Relaxed structures: I4/mmm In(101) on Imma BaAg2(011)

12 cells of In(101) on 4 of BaAg2(011), with [010] along [100]; the film is strained by +0.3% and −0.2% in the plane and +0.1% along its normal. The learned potential PET-MAD placed the film on the substrate, for up to three pairs of terminations. DFT then relaxed up to 6 Å on each side of the interface, with the rest of the substrate held and the rest of the film rigid, and the same atoms of each slab alone.

The interface (Ag32Ba16In60), relaxed in r2SCAN+rVV10:
108
Lattice="-9.8991 0 0 0 -11.5626 0 0 0 35.84" pbc="T T F"
Ba -9.897 -9.379 6.576
Ba -4.948 -9.379 6.576
Ba -7.423 -3.597 6.576
Ba -2.473 -3.597 6.576
Ag -9.895 -5.891 7.012
Ag -4.946 -5.891 7.012
Ag -7.42 -0.109 7.012
Ag -2.471 -0.109 7.012
Ag -7.42 -6.999 7.628
Ag -2.47 -6.999 7.628
Ag -9.895 -1.218 7.628
Ag -4.945 -1.218 7.628
Ag -7.421 -9.527 8.935
Ag -2.471 -9.527 8.935
Ag -9.896 -3.746 8.935
Ag -4.946 -3.746 8.935
Ag -9.896 -10.58 9.915
Ag -4.947 -10.58 9.915
Ag -7.421 -4.798 9.915
Ag -2.472 -4.798 9.915
Ba -4.952 -7.14 10.034
Ba -0.002 -7.14 10.034
Ba -7.427 -1.359 10.034
Ba -2.477 -1.359 10.034
Ba -2.484 -9.605 12.27
Ba -7.414 -9.66 12.37
Ba -9.861 -3.839 12.37
Ba -4.986 -3.848 12.378
Ag -7.423 -6.169 12.495
Ag -2.469 -6.158 12.472
Ag -4.928 -0.381 12.57
Ag -0.023 -0.377 12.573
Ag -2.477 -1.608 13.447
Ag -4.916 -7.206 13.51
Ag -0.017 -7.214 13.524
Ag -7.427 -1.388 13.646
Ag -2.486 -4.187 14.626
Ag -9.856 -9.883 14.689
Ag -5.012 -9.897 14.703
Ag -7.426 -4.059 14.713
Ag -2.479 -11.023 15.198
Ag -0.01 -5.166 15.612
Ag -4.945 -5.151 15.68
Ag -7.448 -10.938 15.766
Ba -7.37 -7.47 15.791
Ba -2.497 -7.713 15.879
Ba -4.837 -1.748 16.085
Ba -0.13 -1.744 16.056
In -2.436 -4.632 17.429
In -7.342 -4.262 17.518
In -5.38 -9.775 17.612
In -9.521 -9.629 17.566
In -2.466 -10.801 17.983
In -9.804 -6.421 18.179
In -7.455 -0.856 18.247
In -4.877 -6.391 18.328
In -2.493 -2.119 18.892
In -2.399 -8.033 19.503
In -7.34 -7.913 19.462
In -9.563 -3.39 19.511
In -5.345 -3.467 19.696
In -4.888 -0.428 19.813
In -9.701 -11.417 20.024
In -0.634 -5.894 21.093
In -7.444 -5.193 21.276
In -2.959 -10.33 21.426
In -6.575 -10.144 21.416
In -9.697 -8.778 21.397
In -4.791 -7.439 21.384
In -3.244 -4.585 21.449
In -7.532 -1.838 21.398
In -1.498 -1.709 21.627
In -8.07 -9.328 23.965
In -4.771 -9.328 23.965
In -1.471 -9.328 23.965
In -9.72 -6.437 23.965
In -6.42 -6.437 23.965
In -3.121 -6.437 23.965
In -8.07 -3.546 23.965
In -4.771 -3.546 23.965
In -1.471 -3.546 23.965
In -9.72 -0.655 23.965
In -6.42 -0.655 23.965
In -3.121 -0.655 23.965
In -8.067 -11.225 26.595
In -4.767 -11.225 26.595
In -1.467 -11.225 26.595
In -9.717 -8.334 26.595
In -6.417 -8.334 26.595
In -3.117 -8.334 26.595
In -8.067 -5.443 26.595
In -4.767 -5.443 26.595
In -1.467 -5.443 26.595
In -9.717 -2.553 26.595
In -6.417 -2.553 26.595
In -3.117 -2.553 26.595
In -9.712 -10.243 29.3
In -6.412 -10.243 29.3
In -3.113 -10.243 29.3
In -8.062 -7.353 29.3
In -4.763 -7.353 29.3
In -1.463 -7.353 29.3
In -9.712 -4.462 29.3
In -6.412 -4.462 29.3
In -3.113 -4.462 29.3
In -8.062 -1.571 29.3
In -4.763 -1.571 29.3
In -1.463 -1.571 29.3

The strained slab of I4/mmm In(101) alone (In60), relaxed in r2SCAN+rVV10:
60
Lattice="-9.8991 0 0 0 -11.5626 0 0 0 24" pbc="T T F"
In -8.02 -11.36 6.69
In -4.72 -11.36 6.69
In -1.421 -11.36 6.69
In -9.67 -8.469 6.69
In -6.37 -8.469 6.69
In -3.07 -8.469 6.69
In -8.02 -5.578 6.69
In -4.72 -5.578 6.69
In -1.421 -5.578 6.69
In -9.67 -2.688 6.69
In -6.37 -2.688 6.69
In -3.07 -2.688 6.69
In -9.673 -10.347 9.413
In -6.374 -10.347 9.413
In -3.074 -10.347 9.413
In -8.024 -7.456 9.413
In -4.724 -7.456 9.413
In -1.424 -7.456 9.413
In -9.673 -4.565 9.413
In -6.374 -4.565 9.413
In -3.074 -4.565 9.413
In -8.024 -1.675 9.413
In -4.724 -1.675 9.413
In -1.424 -1.675 9.413
In -8.026 -9.391 11.994
In -4.726 -9.391 11.994
In -1.426 -9.391 11.994
In -9.675 -6.5 11.994
In -6.376 -6.5 11.994
In -3.076 -6.5 11.994
In -8.026 -3.61 11.994
In -4.726 -3.61 11.994
In -1.426 -3.61 11.994
In -9.675 -0.719 11.994
In -6.376 -0.719 11.994
In -3.076 -0.719 11.994
In -8.022 -11.288 14.624
In -4.723 -11.288 14.624
In -1.423 -11.288 14.624
In -9.672 -8.398 14.624
In -6.372 -8.398 14.624
In -3.073 -8.398 14.624
In -8.022 -5.507 14.624
In -4.723 -5.507 14.624
In -1.423 -5.507 14.624
In -9.672 -2.616 14.624
In -6.372 -2.616 14.624
In -3.073 -2.616 14.624
In -9.668 -10.307 17.33
In -6.368 -10.307 17.33
In -3.068 -10.307 17.33
In -8.018 -7.416 17.33
In -4.718 -7.416 17.33
In -1.418 -7.416 17.33
In -9.668 -4.526 17.33
In -6.368 -4.526 17.33
In -3.068 -4.526 17.33
In -8.018 -1.635 17.33
In -4.718 -1.635 17.33
In -1.418 -1.635 17.33
